Relaxed surfaces of Si3WTiB14Ta11 (Pmmn)

Miller indices refer to the conventional cell with roughly a = 3.3 Å, b = 3.1 Å, c = 64.0 Å. A slab's termination, or an adsorbate's site, needn't be the most stable one. Unless it was free, the lattice is the bulk crystal's, which may come from another functional.

A (001) slab with Si6W2 beyond the crystal's formula (28 B, 12 Si, 22 Ta, 2 Ti and 4 W atoms), relaxed in r2SCAN:
68
Lattice="3.1469 0 0 0 3.2745 0 0 0 88.0443" pbc="T T F"
Si 2.36 2.456 7.398
Si 0.787 0.819 8.682
W 2.36 2.456 10.033
Si 0.787 0.819 11.316
Si 2.36 2.456 12.656
W 0.787 0.819 13.949
Si 2.36 2.456 15.277
Si 0.787 0.819 16.551
Ti 2.36 2.456 17.922
B 0.787 0.819 18.707
B 2.36 0.819 19.657
Ta 0.787 2.456 20.42
Ta 2.36 0.819 22.244
B 0.787 2.456 22.965
B 2.36 2.456 23.935
Ta 0.787 0.819 24.834
B 2.36 2.456 25.733
B 0.787 2.456 26.703
Ta 2.36 0.819 27.43
Ta 0.787 2.456 29.244
B 2.36 0.819 29.977
B 0.787 0.819 31.036
Ta 2.36 2.456 31.768
Ta 0.787 0.819 33.584
B 2.36 2.456 34.307
B 0.787 2.456 35.279
Ta 2.36 0.819 36.178
B 0.787 2.456 37.077
B 2.36 2.456 38.046
Ta 0.787 0.819 38.771
Ta 2.36 2.456 40.588
B 0.787 0.819 41.327
B 2.36 0.819 42.378
Ta 0.787 2.456 43.115
Ta 2.36 0.819 44.93
B 0.787 2.456 45.666
B 2.36 2.456 46.717
Ta 0.787 0.819 47.457
Ta 2.36 2.456 49.273
B 0.787 0.819 49.998
B 2.36 0.819 50.967
Ta 0.787 2.456 51.867
B 2.36 0.819 52.765
B 0.787 0.819 53.737
Ta 2.36 2.456 54.46
Ta 0.787 0.819 56.276
B 2.36 2.456 57.008
B 0.787 2.456 58.067
Ta 2.36 0.819 58.8
Ta 0.787 2.456 60.614
B 2.36 0.819 61.342
B 0.787 0.819 62.312
Ta 2.36 2.456 63.211
B 0.787 0.819 64.11
B 2.36 0.819 65.08
Ta 0.787 2.456 65.8
Ta 2.36 0.819 67.624
B 0.787 2.456 68.388
B 2.36 2.456 69.338
Ti 0.787 0.819 70.123
Si 2.36 2.456 71.493
Si 0.787 0.819 72.768
W 2.36 2.456 74.095
Si 0.787 0.819 75.388
Si 2.36 2.456 76.728
W 0.787 0.819 78.012
Si 2.36 2.456 79.362
Si 0.787 0.819 80.646

A (001) slab with Si4W2 beyond the crystal's formula (28 B, 10 Si, 22 Ta, 2 Ti and 4 W atoms), relaxed in r2SCAN:
66
Lattice="3.1469 0 0 0 3.2745 0 0 0 85.4985" pbc="T T F"
Si 0.787 0.819 7.559
W 2.36 2.456 8.813
Si 0.787 0.819 10.081
Si 2.36 2.456 11.385
W 0.787 0.819 12.679
Si 2.36 2.456 14.012
Si 0.787 0.819 15.292
Ti 2.36 2.456 16.654
B 0.787 0.819 17.443
B 2.36 0.819 18.391
Ta 0.787 2.456 19.156
Ta 2.36 0.819 20.977
B 0.787 2.456 21.699
B 2.36 2.456 22.668
Ta 0.787 0.819 23.567
B 2.36 2.456 24.465
B 0.787 2.456 25.435
Ta 2.36 0.819 26.162
Ta 0.787 2.456 27.976
B 2.36 0.819 28.708
B 0.787 0.819 29.767
Ta 2.36 2.456 30.499
Ta 0.787 0.819 32.314
B 2.36 2.456 33.037
B 0.787 2.456 34.009
Ta 2.36 0.819 34.907
B 0.787 2.456 35.806
B 2.36 2.456 36.775
Ta 0.787 0.819 37.5
Ta 2.36 2.456 39.316
B 0.787 0.819 40.055
B 2.36 0.819 41.106
Ta 0.787 2.456 41.842
Ta 2.36 0.819 43.657
B 0.787 2.456 44.393
B 2.36 2.456 45.443
Ta 0.787 0.819 46.183
Ta 2.36 2.456 47.999
B 0.787 0.819 48.723
B 2.36 0.819 49.692
Ta 0.787 2.456 50.591
B 2.36 0.819 51.49
B 0.787 0.819 52.462
Ta 2.36 2.456 53.184
Ta 0.787 0.819 54.999
B 2.36 2.456 55.731
B 0.787 2.456 56.79
Ta 2.36 0.819 57.523
Ta 0.787 2.456 59.337
B 2.36 0.819 60.064
B 0.787 0.819 61.033
Ta 2.36 2.456 61.932
B 0.787 0.819 62.831
B 2.36 0.819 63.799
Ta 0.787 2.456 64.522
Ta 2.36 0.819 66.343
B 0.787 2.456 67.107
B 2.36 2.456 68.056
Ti 0.787 0.819 68.844
Si 2.36 2.456 70.206
Si 0.787 0.819 71.486
W 2.36 2.456 72.819
Si 0.787 0.819 74.114
Si 2.36 2.456 75.418
W 0.787 0.819 76.685
Si 2.36 2.456 77.94

A (001) slab with Si2 beyond the crystal's formula (56 B, 14 Si, 44 Ta, 4 Ti and 4 W atoms), relaxed in r2SCAN:
122
Lattice="3.1469 0 0 0 6.5489 0 0 0 80.2592" pbc="T T F"
Si 0.787 0.819 7.472
Si 2.36 2.39 8.767
Si 2.36 5.796 8.767
W 0.787 4.093 10.039
W 0.787 0.819 10.109
Si 2.36 2.478 11.382
Si 2.36 5.708 11.382
Si 0.787 4.093 12.635
Si 0.787 0.818 12.677
Ti 2.36 2.464 14.033
Ti 2.36 5.721 14.033
B 0.787 0.818 14.822
B 0.787 4.093 14.821
B 2.36 0.818 15.766
B 2.36 4.093 15.772
Ta 0.787 2.457 16.535
Ta 0.787 5.729 16.535
Ta 2.36 0.818 18.357
Ta 2.36 4.093 18.357
B 0.787 2.455 19.077
B 0.787 5.73 19.077
B 2.36 2.456 20.048
B 2.36 5.73 20.048
Ta 0.787 0.818 20.946
Ta 0.787 4.093 20.946
B 2.36 2.455 21.844
B 2.36 5.73 21.844
B 0.787 2.456 22.815
B 0.787 5.73 22.815
Ta 2.36 0.818 23.541
Ta 2.36 4.093 23.541
Ta 0.787 2.456 25.355
Ta 0.787 5.73 25.355
B 2.36 0.818 26.088
B 2.36 4.093 26.089
B 0.787 0.818 27.146
B 0.787 4.093 27.146
Ta 2.36 2.456 27.879
Ta 2.36 5.73 27.879
Ta 0.787 0.818 29.694
Ta 0.787 4.093 29.694
B 2.36 2.456 30.418
B 2.36 5.73 30.418
B 0.787 2.456 31.389
B 0.787 5.73 31.389
Ta 2.36 0.818 32.287
Ta 2.36 4.093 32.287
B 0.787 2.456 33.186
B 0.787 5.73 33.186
B 2.36 2.456 34.155
B 2.36 5.73 34.155
Ta 0.787 0.819 34.879
Ta 0.787 4.093 34.879
Ta 2.36 2.456 36.696
Ta 2.36 5.73 36.696
B 0.787 0.819 37.436
B 0.787 4.093 37.436
B 2.36 0.819 38.486
B 2.36 4.093 38.486
Ta 0.787 2.456 39.222
Ta 0.787 5.73 39.222
Ta 2.36 0.819 41.037
Ta 2.36 4.093 41.037
B 0.787 2.456 41.773
B 0.787 5.73 41.773
B 2.36 2.456 42.824
B 2.36 5.73 42.823
Ta 0.787 0.819 43.563
Ta 0.787 4.093 43.563
Ta 2.36 2.456 45.38
Ta 2.36 5.73 45.38
B 0.787 0.819 46.104
B 0.787 4.093 46.104
B 2.36 0.819 47.073
B 2.36 4.093 47.073
Ta 0.787 2.456 47.972
Ta 0.787 5.73 47.972
B 2.36 0.819 48.87
B 2.36 4.093 48.87
B 0.787 0.819 49.841
B 0.787 4.093 49.841
Ta 2.36 2.456 50.565
Ta 2.36 5.731 50.565
Ta 0.787 0.819 52.38
Ta 0.787 4.093 52.38
B 2.36 2.456 53.113
B 2.36 5.731 53.114
B 0.787 2.456 54.17
B 0.787 5.731 54.171
Ta 2.36 0.819 54.904
Ta 2.36 4.093 54.904
Ta 0.787 2.456 56.719
Ta 0.787 5.731 56.718
B 2.36 0.819 57.444
B 2.36 4.093 57.444
B 0.787 0.819 58.415
B 0.787 4.094 58.415
Ta 2.36 2.456 59.313
Ta 2.36 5.731 59.313
B 0.787 0.819 60.211
B 0.787 4.093 60.211
B 2.36 0.819 61.182
B 2.36 4.093 61.182
Ta 0.787 2.456 61.902
Ta 0.787 5.731 61.902
Ta 2.36 0.82 63.724
Ta 2.36 4.092 63.724
B 0.787 2.456 64.488
B 0.787 5.731 64.493
B 2.36 2.456 65.439
B 2.36 5.731 65.437
Ti 0.787 0.828 66.226
Ti 0.787 4.085 66.226
Si 2.36 2.456 67.624
Si 2.36 5.731 67.582
Si 0.787 0.841 68.877
Si 0.787 4.071 68.877
W 2.36 5.73 70.15
W 2.36 2.456 70.22
Si 0.787 0.753 71.492
Si 0.787 4.159 71.492
Si 2.36 5.73 72.787

A (001) slab (28 B, 6 Si, 22 Ta, 2 Ti and 2 W atoms), relaxed in r2SCAN:
60
Lattice="3.1469 0 0 0 3.2745 0 0 0 77.5927" pbc="T T F"
Si 2.36 2.456 7.534
W 0.787 0.819 8.758
Si 2.36 2.456 10.07
Si 0.787 0.819 11.321
Ti 2.36 2.456 12.699
B 0.787 0.819 13.489
B 2.36 0.819 14.436
Ta 0.787 2.456 15.201
Ta 2.36 0.819 17.023
B 0.787 2.456 17.743
B 2.36 2.456 18.714
Ta 0.787 0.819 19.612
B 2.36 2.456 20.511
B 0.787 2.456 21.48
Ta 2.36 0.819 22.207
Ta 0.787 2.456 24.021
B 2.36 0.819 24.754
B 0.787 0.819 25.813
Ta 2.36 2.456 26.545
Ta 0.787 0.819 28.36
B 2.36 2.456 29.083
B 0.787 2.456 30.055
Ta 2.36 0.819 30.953
B 0.787 2.456 31.853
B 2.36 2.456 32.821
Ta 0.787 0.819 33.546
Ta 2.36 2.456 35.363
B 0.787 0.819 36.102
B 2.36 0.819 37.153
Ta 0.787 2.456 37.889
Ta 2.36 0.819 39.704
B 0.787 2.456 40.44
B 2.36 2.456 41.491
Ta 0.787 0.819 42.23
Ta 2.36 2.456 44.047
B 0.787 0.819 44.771
B 2.36 0.819 45.74
Ta 0.787 2.456 46.639
B 2.36 0.819 47.538
B 0.787 0.819 48.509
Ta 2.36 2.456 49.233
Ta 0.787 0.819 51.048
B 2.36 2.456 51.78
B 0.787 2.456 52.839
Ta 2.36 0.819 53.571
Ta 0.787 2.456 55.385
B 2.36 0.819 56.112
B 0.787 0.819 57.082
Ta 2.36 2.456 57.98
B 0.787 0.819 58.879
B 2.36 0.819 59.85
Ta 0.787 2.456 60.57
Ta 2.36 0.819 62.392
B 0.787 2.456 63.157
B 2.36 2.456 64.104
Ti 0.787 0.819 64.894
Si 2.36 2.456 66.272
Si 0.787 0.819 67.522
W 2.36 2.456 68.835
Si 0.787 0.819 70.059

A (001) slab with B28Si2Ta22Ti2 beyond the crystal's formula (56 B, 8 Si, 44 Ta, 4 Ti and 2 W atoms), relaxed in r2SCAN:
114
Lattice="3.1469 0 0 0 3.2745 0 0 0 133.8335" pbc="T T F"
Si 0.787 0.819 7.43
Ti 2.36 2.456 8.773
B 0.787 0.819 9.529
B 2.36 0.819 10.532
Ta 0.787 2.456 11.269
Ta 2.36 0.819 13.086
B 0.787 2.456 13.807
B 2.36 2.456 14.78
Ta 0.787 0.819 15.685
B 2.36 2.456 16.581
B 0.787 2.456 17.548
Ta 2.36 0.819 18.277
Ta 0.787 2.456 20.091
B 2.36 0.819 20.827
B 0.787 0.819 21.882
Ta 2.36 2.456 22.618
Ta 0.787 0.819 24.432
B 2.36 2.456 25.158
B 0.787 2.456 26.128
Ta 2.36 0.819 27.027
B 0.787 2.456 27.927
B 2.36 2.456 28.897
Ta 0.787 0.819 29.621
Ta 2.36 2.456 31.439
B 0.787 0.819 32.178
B 2.36 0.819 33.23
Ta 0.787 2.456 33.966
Ta 2.36 0.819 35.782
B 0.787 2.456 36.519
B 2.36 2.456 37.57
Ta 0.787 0.819 38.31
Ta 2.36 2.456 40.128
B 0.787 0.819 40.854
B 2.36 0.819 41.823
Ta 0.787 2.456 42.723
B 2.36 0.819 43.622
B 0.787 0.819 44.594
Ta 2.36 2.456 45.318
Ta 0.787 0.819 47.134
B 2.36 2.456 47.867
B 0.787 2.456 48.926
Ta 2.36 0.819 49.659
Ta 0.787 2.456 51.475
B 2.36 0.819 52.202
B 0.787 0.819 53.172
Ta 2.36 2.456 54.071
B 0.787 0.819 54.971
B 2.36 0.819 55.939
Ta 0.787 2.456 56.662
Ta 2.36 0.819 58.486
B 0.787 2.456 59.251
B 2.36 2.456 60.198
Ti 0.787 0.819 60.988
Si 2.36 2.456 62.354
Si 0.787 0.819 63.63
W 2.36 2.456 64.967
Si 0.787 0.819 66.249
Si 2.36 2.456 67.585
W 0.787 0.819 68.866
Si 2.36 2.456 70.204
Si 0.787 0.819 71.48
Ti 2.36 2.456 72.845
B 0.787 0.819 73.635
B 2.36 0.819 74.582
Ta 0.787 2.456 75.348
Ta 2.36 0.819 77.171
B 0.787 2.456 77.894
B 2.36 2.456 78.863
Ta 0.787 0.819 79.762
B 2.36 2.456 80.662
B 0.787 2.456 81.631
Ta 2.36 0.819 82.359
Ta 0.787 2.456 84.174
B 2.36 0.819 84.907
B 0.787 0.819 85.967
Ta 2.36 2.456 86.699
Ta 0.787 0.819 88.516
B 2.36 2.456 89.239
B 0.787 2.456 90.212
Ta 2.36 0.819 91.111
B 0.787 2.456 92.011
B 2.36 2.456 92.98
Ta 0.787 0.819 93.705
Ta 2.36 2.456 95.523
B 0.787 0.819 96.264
B 2.36 0.819 97.314
Ta 0.787 2.456 98.051
Ta 2.36 0.819 99.867
B 0.787 2.456 100.604
B 2.36 2.456 101.655
Ta 0.787 0.819 102.395
Ta 2.36 2.456 104.213
B 0.787 0.819 104.937
B 2.36 0.819 105.907
Ta 0.787 2.456 106.806
B 2.36 0.819 107.705
B 0.787 0.819 108.676
Ta 2.36 2.456 109.401
Ta 0.787 0.819 111.216
B 2.36 2.456 111.951
B 0.787 2.456 113.007
Ta 2.36 0.819 113.742
Ta 0.787 2.456 115.557
B 2.36 0.819 116.285
B 0.787 0.819 117.253
Ta 2.36 2.456 118.149
B 0.787 0.819 119.053
B 2.36 0.819 120.026
Ta 0.787 2.456 120.748
Ta 2.36 0.819 122.565
B 0.787 2.456 123.302
B 2.36 2.456 124.304
Ti 0.787 0.819 125.061
Si 2.36 2.456 126.403

A (001) slab with B24Ta20 beyond the crystal's formula (52 B, 6 Si, 42 Ta, 2 Ti and 2 W atoms), relaxed in r2SCAN:
104
Lattice="3.1469 0 0 0 3.2745 0 0 0 122.458" pbc="T T F"
Ta 2.36 0.819 7.468
B 0.787 2.456 8.145
B 2.36 2.456 9.075
Ta 0.787 0.819 10.014
B 2.36 2.456 10.908
B 0.787 2.456 11.872
Ta 2.36 0.819 12.606
Ta 0.787 2.456 14.419
B 2.36 0.819 15.156
B 0.787 0.819 16.207
Ta 2.36 2.456 16.948
Ta 0.787 0.819 18.76
B 2.36 2.456 19.487
B 0.787 2.456 20.456
Ta 2.36 0.819 21.356
B 0.787 2.456 22.254
B 2.36 2.456 23.223
Ta 0.787 0.819 23.947
Ta 2.36 2.456 25.765
B 0.787 0.819 26.503
B 2.36 0.819 27.555
Ta 0.787 2.456 28.291
Ta 2.36 0.819 30.107
B 0.787 2.456 30.843
B 2.36 2.456 31.894
Ta 0.787 0.819 32.634
Ta 2.36 2.456 34.451
B 0.787 0.819 35.176
B 2.36 0.819 36.145
Ta 0.787 2.456 37.044
B 2.36 0.819 37.943
B 0.787 0.819 38.915
Ta 2.36 2.456 39.638
Ta 0.787 0.819 41.454
B 2.36 2.456 42.186
B 0.787 2.456 43.246
Ta 2.36 0.819 43.978
Ta 0.787 2.456 45.793
B 2.36 0.819 46.52
B 0.787 0.819 47.49
Ta 2.36 2.456 48.389
B 0.787 0.819 49.288
B 2.36 0.819 50.256
Ta 0.787 2.456 50.979
Ta 2.36 0.819 52.802
B 0.787 2.456 53.568
B 2.36 2.456 54.514
Ti 0.787 0.819 55.304
Si 2.36 2.456 56.669
Si 0.787 0.819 57.944
W 2.36 2.456 59.281
Si 0.787 0.819 60.561
Si 2.36 2.456 61.897
W 0.787 0.819 63.177
Si 2.36 2.456 64.514
Si 0.787 0.819 65.789
Ti 2.36 2.456 67.154
B 0.787 0.819 67.944
B 2.36 0.819 68.89
Ta 0.787 2.456 69.656
Ta 2.36 0.819 71.479
B 0.787 2.456 72.202
B 2.36 2.456 73.17
Ta 0.787 0.819 74.069
B 2.36 2.456 74.968
B 0.787 2.456 75.938
Ta 2.36 0.819 76.665
Ta 0.787 2.456 78.48
B 2.36 0.819 79.212
B 0.787 0.819 80.272
Ta 2.36 2.456 81.004
Ta 0.787 0.819 82.82
B 2.36 2.456 83.543
B 0.787 2.456 84.515
Ta 2.36 0.819 85.414
B 0.787 2.456 86.313
B 2.36 2.456 87.282
Ta 0.787 0.819 88.007
Ta 2.36 2.456 89.824
B 0.787 0.819 90.564
B 2.36 0.819 91.615
Ta 0.787 2.456 92.351
Ta 2.36 0.819 94.167
B 0.787 2.456 94.903
B 2.36 2.456 95.955
Ta 0.787 0.819 96.693
Ta 2.36 2.456 98.511
B 0.787 0.819 99.235
B 2.36 0.819 100.204
Ta 0.787 2.456 101.102
B 2.36 0.819 102.002
B 0.787 0.819 102.971
Ta 2.36 2.456 103.698
Ta 0.787 0.819 105.51
B 2.36 2.456 106.251
B 0.787 2.456 107.302
Ta 2.36 0.819 108.039
Ta 0.787 2.456 109.852
B 2.36 0.819 110.586
B 0.787 0.819 111.55
Ta 2.36 2.456 112.444
B 0.787 0.819 113.383
B 2.36 0.819 114.313
Ta 0.787 2.456 114.99
